Relaxed structures from a DFT study of interstitial Sc in Al2Sc (Fd-3m)

They can include metastable forms and reference structures, such as a clean host or a free molecule. Learned potentials proposed many of the starting structures, and made any amorphous part.

A periodic cell (Al64Sc33), relaxed in r2SCAN:
97
Lattice="7.557 7.557 7.557 -7.557 7.557 7.557 -7.557 -7.557 7.557" pbc="T T T"
Sc -1.864 -1.857 1.889
Al -0.919 0.964 2.789
Al -2.792 2.827 2.845
Al -0.975 -0.962 4.601
Al 0.972 0.983 4.647
Al -4.684 -4.675 4.721
Al -2.82 -2.822 4.735
Al -4.699 2.822 4.742
Al -2.812 4.73 4.736
Al 4.728 4.734 4.74
Sc -1.924 1.937 5.608
Sc -5.665 -1.867 5.671
Sc -5.613 5.628 5.771
Al -2.902 -0.952 6.572
Al -4.736 0.957 6.623
Al -6.599 2.843 6.627
Al 0.958 2.851 6.619
Al -0.936 4.733 6.625
Al 4.708 6.625 6.643
Sc -0.311 0.051 7.083
Sc -7.54 -7.539 7.544
Sc 3.841 3.862 7.533
Sc -3.766 -3.754 7.557
Sc -7.546 0.018 7.56
Sc -3.749 3.787 7.569
Al -8.477 -4.704 8.485
Al -6.587 -2.824 8.493
Al -4.711 -0.933 8.514
Al -2.828 0.957 8.49
Al -8.462 2.847 8.513
Al -0.894 2.815 8.546
Al -6.585 4.736 8.511
Al 0.944 4.822 8.487
Al -4.694 6.637 8.502
Al 2.835 6.681 8.506
Sc -5.65 -5.648 9.423
Sc 2.229 2.386 9.418
Sc -9.379 -1.895 9.466
Sc -1.822 -1.808 9.457
Sc -5.652 1.91 9.452
Sc -1.87 5.693 9.451
Al -4.707 -2.818 10.397
Al -6.599 -0.931 10.401
Al -8.486 0.956 10.403
Al -10.295 2.898 10.422
Al -2.855 2.883 10.382
Al -4.711 4.757 10.401
Al 2.891 4.868 10.432
Al -6.588 6.633 10.364
Al 0.947 6.663 10.395
Al -0.947 8.525 10.39
Al -1.181 0.94 10.598
Sc -7.533 -3.766 11.332
Sc -7.533 3.799 11.337
Sc 0.021 3.767 11.305
Sc -3.771 7.576 11.334
Sc 3.78 7.581 11.328
Sc -3.82 0.004 11.366
Sc -0.028 11.256 11.399
Al -8.491 -0.927 12.288
Al -6.611 0.977 12.294
Al -4.724 2.871 12.287
Al -2.821 4.746 12.281
Al -0.931 6.626 12.271
Al 0.944 8.515 12.291
Al -4.705 10.402 12.294
Al -0.987 -0.922 12.384
Sc -5.665 -1.863 13.236
Sc -9.432 1.913 13.224
Sc -1.892 9.458 13.24
Sc -1.902 1.922 13.255
Sc -5.662 5.722 13.26
Al -12.271 0.955 14.129
Al 0.956 2.838 14.127
Al -8.514 4.748 14.145
Al -2.787 6.645 14.145
Al -10.37 -0.92 14.169
Al -4.72 0.986 14.174
Al -6.597 2.9 14.189
Al -0.917 4.74 14.156
Al -4.748 8.481 14.213
Al -0.942 12.285 14.205
Sc -7.547 0.047 15.119
Sc -3.739 3.773 15.106
Al -10.377 0.985 16.042
Al -2.821 0.978 16.049
Al -8.484 2.898 16.072
Al -6.631 4.914 16.061
Al -4.463 6.432 16.088
Al -2.812 8.537 16.069
Sc -6.601 8.013 16.575
Sc -5.658 1.926 17.009
Al -10.385 2.858 17.947
Al -4.653 4.643 17.948
Al -6.598 6.21 18.374
Sc -3.819 7.57 18.835
Al -6.567 8.523 19.67

A periodic cell (Al64Sc33), relaxed in r2SCAN:
97
Lattice="7.557 7.557 7.557 -7.557 7.557 7.557 -7.557 -7.557 7.557" pbc="T T T"
Sc 1.852 1.861 1.86
Al -0.949 0.893 2.668
Al -2.836 2.87 2.94
Sc 0.007 3.784 3.809
Sc -3.843 -0.061 3.883
Al -4.739 -4.738 4.737
Al -0.96 -0.96 4.684
Al 0.923 0.927 4.683
Al -4.744 2.825 4.761
Al -2.847 4.731 4.755
Sc -5.61 5.598 5.645
Sc -1.897 1.866 5.656
Sc 1.858 5.621 5.661
Al -2.835 -0.981 6.614
Al -4.736 0.91 6.624
Al -6.625 2.787 6.625
Al 0.938 2.803 6.597
Al -0.937 4.703 6.604
Al 4.515 6.344 6.643
Al -2.79 6.604 6.619
Al -6.657 -4.781 6.658
Sc -7.084 7.211 7.53
Sc -7.562 -0.023 7.564
Sc -3.772 3.746 7.558
Sc 0.012 7.54 7.564
Al -6.589 -2.82 8.494
Al -4.715 -0.964 8.514
Al -2.839 0.914 8.476
Al -8.516 2.812 8.515
Al -0.951 2.801 8.458
Al -6.573 4.62 8.534
Al 0.912 4.675 8.514
Al -4.603 6.548 8.545
Al 2.728 6.536 8.504
Al -2.809 8.492 8.507
Al -8.533 -4.495 8.709
Al 4.294 8.482 8.929
Sc -5.673 1.859 9.449
Sc -1.891 5.659 9.44
Sc 5.655 5.702 9.39
Sc -9.468 -1.855 9.477
Sc 1.784 9.467 9.511
Al -0.931 0.911 10.317
Al -2.877 2.857 10.271
Al -4.726 -2.854 10.393
Al -6.601 -0.951 10.399
Al -8.494 0.937 10.406
Al -10.399 2.816 10.401
Al -4.737 4.703 10.404
Al 2.815 4.694 10.405
Al -6.59 6.566 10.391
Al 0.907 6.581 10.411
Al -0.956 8.496 10.404
Al -2.846 10.37 10.383
Sc -11.334 -0.01 11.348
Sc -7.559 3.757 11.336
Sc 0.023 3.807 11.277
Sc -3.782 7.547 11.34
Sc -3.75 -0.012 11.372
Sc -0.013 11.331 11.353
Al -2.867 4.785 12.241
Al -8.486 -0.954 12.286
Al -0.99 -0.927 12.324
Al -6.572 0.922 12.302
Al -4.723 2.84 12.258
Al -10.392 4.696 12.281
Al -0.957 6.618 12.292
Al 0.928 8.481 12.296
Al -4.732 10.356 12.268
Al -2.827 12.226 12.256
Sc -1.863 2.194 12.754
Sc -9.425 1.873 13.231
Sc -5.669 5.649 13.226
Sc 1.872 5.631 13.238
Sc -1.896 9.429 13.229
Al -12.206 0.938 14.156
Al -4.558 0.956 14.173
Al -6.574 2.809 14.184
Al -8.486 4.703 14.154
Al -0.957 4.711 14.16
Al -2.848 6.594 14.183
Al -4.739 8.469 14.162
Al -0.935 12.252 14.182
Sc -1.46 0.924 14.688
Sc -3.723 3.704 15.126
Sc -11.336 3.752 15.12
Sc -7.563 7.533 15.092
Sc -3.81 11.261 15.135
Al -8.504 2.829 16.059
Al -6.613 4.71 16.059
Al -4.733 6.59 16.066
Al -2.846 8.481 16.07
Sc -9.452 5.654 17.003
Sc -5.681 9.416 17.002
Al -4.738 4.712 17.966
Al -6.627 6.587 17.963
Al -6.62 8.481 19.845

A periodic cell (Al64Sc33), relaxed in r2SCAN:
97
Lattice="7.557 7.557 7.557 -7.557 7.557 7.557 -7.557 -7.557 7.557" pbc="T T T"
Al -0.935 0.925 2.821
Sc 0.094 3.731 3.736
Al -2.84 -2.791 4.732
Al -0.943 -0.938 4.736
Al 2.834 2.839 4.707
Al -2.417 4.313 4.721
Al -4.73 3.017 4.753
Sc -1.835 1.802 5.707
Al -6.609 -4.721 6.616
Al -2.844 -0.929 6.626
Al -4.719 1.002 6.606
Al 0.971 2.831 6.622
Al -0.85 4.739 6.667
Al -2.637 6.6 6.859
Sc -3.783 -3.761 7.549
Sc 3.769 3.803 7.543
Sc -3.777 3.853 7.501
Sc 0.006 0.005 7.571
Sc 0.02 7.582 7.582
Sc 7.488 7.598 7.604
Al -6.622 -2.817 8.493
Al -4.75 -0.911 8.5
Al -2.844 0.961 8.507
Al -8.499 2.838 8.5
Al -0.937 2.837 8.509
Al 0.966 4.729 8.528
Al -4.744 6.618 8.508
Al 2.815 6.638 8.5
Al -6.662 4.709 8.582
Sc -5.666 -5.667 9.428
Sc -5.677 1.906 9.446
Sc 1.855 1.965 9.396
Sc -1.9 -1.877 9.451
Sc -1.869 5.664 9.499
Sc 5.65 5.684 9.456
Al 4.714 10.303 10.333
Al -4.732 -2.817 10.373
Al -6.662 -0.942 10.394
Al -0.94 0.948 10.384
Al -8.512 0.985 10.363
Al -2.837 2.842 10.387
Al -4.72 4.727 10.391
Al 2.829 4.784 10.401
Al -6.611 6.618 10.415
Al 0.94 6.646 10.4
Al -0.947 8.531 10.403
Sc -3.811 0.012 11.33
Sc -7.563 3.793 11.344
Sc 0.002 3.798 11.344
Sc -3.782 7.57 11.331
Sc 3.775 7.586 11.337
Al -8.678 -0.931 12.247
Al -2.87 -2.821 12.268
Sc -11.774 -1.443 12.279
Al -1.03 -0.913 12.265
Al -6.664 0.941 12.281
Al 0.942 0.955 12.279
Al -4.742 2.836 12.266
Al 2.809 2.926 12.292
Al -2.833 4.729 12.278
Al -0.94 6.638 12.291
Al -6.607 8.503 12.278
Al 0.955 8.56 12.276
Sc -5.69 -1.878 13.22
Sc -9.486 1.87 13.215
Sc -1.901 1.894 13.213
Sc -5.674 5.679 13.226
Sc 1.884 5.707 13.227
Sc -1.897 9.459 13.213
Sc 1.406 13.269 13.548
Al -12.245 0.918 14.13
Al -4.721 8.507 14.142
Al -2.888 -0.933 14.155
Al -4.749 0.956 14.157
Al -6.635 2.843 14.153
Al -8.521 4.729 14.167
Al -0.946 4.733 14.17
Al -2.831 6.616 14.166
Al 0.911 10.409 14.194
Al -1.076 12.255 14.212
Sc -3.768 3.765 15.058
Sc -0.01 7.573 15.111
Al -2.832 0.93 16.029
Al -0.941 2.833 16.048
Al -6.647 4.748 16.023
Al -4.722 6.64 16.049
Al -2.812 8.559 15.975
Al -10.409 0.986 16.091
Al -8.51 2.849 16.057
Sc -5.685 1.876 16.975
Sc -1.957 5.673 17.056
Al -4.704 4.534 17.698
Al -10.39 2.86 17.947
Al -2.802 10.529 17.902
Al -6.579 6.584 17.984
Sc -3.816 8.047 18.565
Sc -7.531 3.825 18.899

A periodic cell (Al64Sc33), relaxed in r2SCAN:
97
Lattice="7.557 7.557 7.557 -7.557 7.557 7.557 -7.557 -7.557 7.557" pbc="T T T"
Al -0.966 0.978 2.819
Al -2.829 2.832 2.832
Al -2.837 -2.823 4.71
Al 2.824 2.838 4.697
Sc -5.66 -1.856 5.66
Sc -1.884 1.9 5.655
Al -2.83 -0.917 6.583
Al -4.724 0.996 6.613
Al 0.936 2.831 6.591
Al -6.576 3.012 6.602
Al -0.939 4.721 6.612
Sc -6.596 6.099 7.107
Sc -3.78 -3.766 7.548
Sc -7.55 0.023 7.55
Sc 0 0.006 7.521
Sc -3.83 3.849 7.554
Sc 3.728 3.759 7.564
Al -6.597 -2.797 8.493
Al -4.703 -0.935 8.488
Al -2.823 0.956 8.489
Al -0.943 2.836 8.495
Al 0.948 4.723 8.499
Al 2.836 6.61 8.501
Al -4.47 6.597 8.698
Al -6.613 4.308 8.917
Sc 1.883 1.888 9.431
Sc -5.623 1.797 9.496
Sc -1.83 5.659 9.463
Al -6.64 6.62 10.212
Al -4.719 -2.834 10.368
Al -6.594 -0.944 10.389
Al -8.508 0.919 10.397
Al -0.946 0.942 10.392
Al -2.821 2.832 10.395
Al 2.84 4.727 10.386
Al 0.961 6.632 10.392
Al -0.926 8.525 10.385
Al -4.663 4.733 10.481
Sc -7.542 -3.77 11.326
Sc -3.758 -0.001 11.338
Sc 0.014 3.792 11.334
Sc 3.781 7.568 11.322
Sc -7.594 3.725 11.426
Sc -3.748 7.576 11.353
Al -10.303 -2.855 12.226
Al -2.862 -2.815 12.242
Al -8.493 6.609 12.227
Al -6.606 8.492 12.226
Al 2.865 10.403 12.243
Al -8.471 -0.945 12.278
Al -6.608 0.94 12.282
Al 0.949 0.949 12.273
Al -12.271 2.831 12.28
Al -4.708 2.825 12.303
Al -2.802 4.723 12.298
Al -0.93 6.64 12.272
Al 0.947 8.555 12.288
Sc -5.661 -1.884 13.215
Sc -9.458 1.884 13.224
Sc -1.933 1.958 13.188
Sc -5.667 5.673 13.198
Sc -1.911 9.428 13.204
Al -10.38 -0.946 14.145
Al 0.962 2.918 14.142
Al -2.829 6.633 14.146
Al -4.729 8.508 14.139
Al -2.839 -0.923 14.167
Al -12.312 0.913 14.2
Al -4.745 0.945 14.168
Al -6.622 2.833 14.166
Al -8.513 4.735 14.157
Al -0.928 4.777 14.161
Al -1.188 12.088 14.189
Sc -7.556 0.007 15.106
Sc -0.318 0.477 15.075
Sc -3.786 3.796 15.1
Al -10.352 0.981 16.036
Al -6.619 4.73 16.018
Al -4.731 6.618 16
Al -0.998 10.296 16.046
Al -2.911 0.995 16.076
Al -8.496 2.854 16.056
Al -0.984 2.963 16.086
Al -2.858 8.481 16.057
Sc -1.832 13.224 16.934
Sc -13.228 1.865 16.96
Sc -5.674 1.896 16.992
Sc -9.435 5.674 16.989
Sc -1.873 5.678 16.982
Al -4.674 4.691 17.811
Al -10.386 2.843 17.936
Al -6.622 6.638 17.857
Al -2.839 10.384 17.948
Sc -3.724 7.593 18.818
Sc -7.544 3.82 18.915
Al -8.458 6.578 19.868
Sc -5.336 5.709 20.288

A periodic cell (Al64Sc33), relaxed in r2SCAN:
97
Lattice="7.557 7.557 7.557 -7.557 7.557 7.557 -7.557 -7.557 7.557" pbc="T T T"
Sc 1.865 1.869 1.868
Al -0.957 0.919 2.835
Sc -3.766 -0.009 3.785
Al 2.588 2.852 4.526
Al -4.719 2.834 4.719
Al -2.832 4.721 4.721
Sc -5.654 -1.91 5.676
Sc -1.885 1.88 5.67
Sc 1.945 5.598 5.665
Al -6.61 -4.745 6.63
Al -2.817 -0.946 6.61
Al -4.695 0.943 6.609
Al -6.603 2.81 6.61
Al 0.939 2.832 6.632
Al -0.945 4.723 6.608
Al 4.693 6.433 6.618
Al -2.82 6.614 6.63
Sc -7.505 -0.072 7.59
Sc -3.779 3.772 7.562
Sc 0.001 7.544 7.565
Sc -7.528 7.574 7.574
Sc 3.456 3.739 8.036
Al -6.639 -2.835 8.479
Al -4.732 -0.938 8.474
Al -2.832 0.947 8.495
Al -0.969 2.833 8.499
Al -6.576 4.701 8.535
Al -4.707 6.607 8.523
Al 2.81 6.598 8.534
Al 4.728 8.447 8.49
Al 0.865 4.741 8.55
Al -2.834 8.509 8.552
Sc -1.846 -1.838 9.351
Sc -5.682 1.889 9.439
Sc 1.843 1.853 9.514
Sc -1.897 5.657 9.451
Sc 1.893 9.434 9.455
Al -4.778 -2.846 10.294
Al -6.619 -0.944 10.382
Al -8.495 0.945 10.385
Al -0.932 0.968 10.38
Al -2.846 2.831 10.388
Al -4.72 4.721 10.409
Al -6.61 6.601 10.398
Al 0.947 6.612 10.387
Al -0.916 8.465 10.4
Al 4.713 10.37 10.385
Al -10.375 2.807 10.474
Al 2.792 4.752 10.52
Al -2.8 10.381 10.566
Sc -7.609 -3.771 11.314
Sc -11.323 -0.001 11.347
Sc -3.818 0.091 11.28
Sc -7.561 3.771 11.345
Sc -0.01 3.765 11.351
Sc -3.768 7.58 11.374
Sc -0.053 11.334 11.402
Al -2.833 -2.419 11.862
Al -0.898 6.478 12.246
Al -8.497 -0.949 12.282
Al -0.886 -0.853 12.288
Al -6.617 0.932 12.289
Al -12.266 2.826 12.333
Al -4.737 2.822 12.289
Al -10.378 4.715 12.315
Al -2.842 4.683 12.285
Al -8.5 6.59 12.278
Al 1.029 8.448 12.257
Al -6.644 8.464 12.297
Sc -13.168 -1.872 13.213
Sc -1.89 1.864 13.227
Sc -5.659 5.654 13.228
Sc -9.44 1.881 13.256
Sc -1.56 8.958 13.261
Sc -2.827 10.891 13.659
Al -4.683 8.532 14.133
Al -0.694 12.475 14.15
Al -12.267 0.937 14.194
Al -4.717 0.892 14.164
Al -6.61 2.805 14.195
Al -8.484 4.71 14.177
Al -0.955 4.665 14.173
Al -2.845 6.524 14.193
Sc -3.78 3.743 15.117
Sc -11.33 3.772 15.135
Sc -7.539 7.56 15.111
Al -0.98 10.422 16.024
Al -8.504 2.835 16.107
Al -0.953 2.805 16.062
Al -6.603 4.71 16.067
Al -4.726 6.614 16.054
Al -2.832 8.496 16.06
Sc -1.897 5.652 17
Sc -1.895 13.182 16.976
Al -4.724 4.717 17.948
Al -6.602 6.616 17.943
Al -6.582 8.52 19.834
